Relaxed point defects in Sc2Rh6P (Fm-3m)

Each is one defect in a periodic cell, named by the atoms that it adds and removes. Nearby atoms may have rearranged, and its site needn't be the most stable one. Unless it was free, the lattice is the bulk crystal's, which may come from another functional.

One interstitial F atom (FP8Rh48Sc16), relaxed in PBEsol with the lattice free:
73
Lattice="-8.0963 -0.0891 8.1881 0 8.099 8.099 -16.1927 -16.198 -16.198" pbc="T T T"
P -20.244 -16.185 -12.034
F -20.244 -14.228 -10.076
Sc -14.199 -10.156 -10.113
Rh -16.199 -12.209 -9.968
P -20.244 -12.27 -8.119
Rh -18.081 -12.21 -8.059
Rh -16.203 -10.301 -8.063
P -16.169 -8.116 -8.089
Rh -13.997 -8.169 -8.036
Rh -10.299 -8.169 -8.036
Rh -12.148 -8.193 -6.084
Sc -18.229 -10.178 -6.027
Sc -14.199 -6.092 -6.049
Sc -10.097 -6.092 -6.049
Rh -20.244 -12.198 -5.906
Rh -16.203 -8.142 -5.904
Rh -12.148 -5.894 -4.087
Rh -22.137 -12.218 -3.987
Rh -20.244 -10.299 -4.007
Rh -16.203 -10.055 -3.991
Rh -14.32 -8.151 -4
Rh -18.081 -8.146 -3.995
Rh -16.199 -6.237 -3.996
P -12.148 -8.046 -3.895
Rh -12.148 -4.019 -2.212
Rh -16.199 -8.147 -2.086
Sc -18.135 -6.129 -1.977
Sc -14.159 -6.129 -1.977
Sc -10.097 -2.057 -2.014
Rh -8.097 -4.11 -1.869
Rh -20.244 -8.444 -1.743
P -12.148 -4.211 -0.06
Rh -16.199 -6.02 0.041
Rh -14.32 -4.106 0.045
Rh -9.976 -4.106 0.045
Rh -8.092 -2.202 0.036
P -8.126 -0.017 0.01
Rh -5.944 -0.039 0.032
Rh -2.159 -0.039 0.032
Rh -12.148 -2.022 0.087
Rh -4.051 -1.958 0.053
Rh -20.244 -6.363 0.338
Rh -16.203 -4.115 1.949
Rh -4.051 -0.06 1.951
Sc -14.199 -6.166 2.094
Rh -12.148 -4.064 2.129
Sc -14.179 -2.079 2.072
Sc -10.116 -2.079 2.072
Rh -8.092 -0.043 2.195
Rh -4.051 2.205 3.806
Rh -18.351 -4.119 4.112
P -16.169 -4.141 4.134
Rh -13.997 -4.088 4.081
Rh -12.148 -2.136 4.057
Rh -8.092 -1.956 4.108
Rh -9.976 -0.052 4.099
Rh -6.215 -0.047 4.104
Rh -8.097 1.862 4.103
Rh -4.051 4.286 5.887
Rh -8.097 -0.048 6.013
Sc -10.136 1.97 6.122
Sc -6.161 1.97 6.122
Sc -14.199 -2.101 6.159
Sc -10.097 -2.101 6.159
Rh -12.148 -0.139 6.356
Rh -8.097 2.079 8.14
Rh -6.215 3.988 8.139
Rh -12.148 1.736 8.231
Rh -8.092 3.984 10.048
Sc -10.097 1.934 10.193
Sc -6.067 6.02 10.171
Rh -10.299 4.011 12.18
P -8.126 3.958 12.233
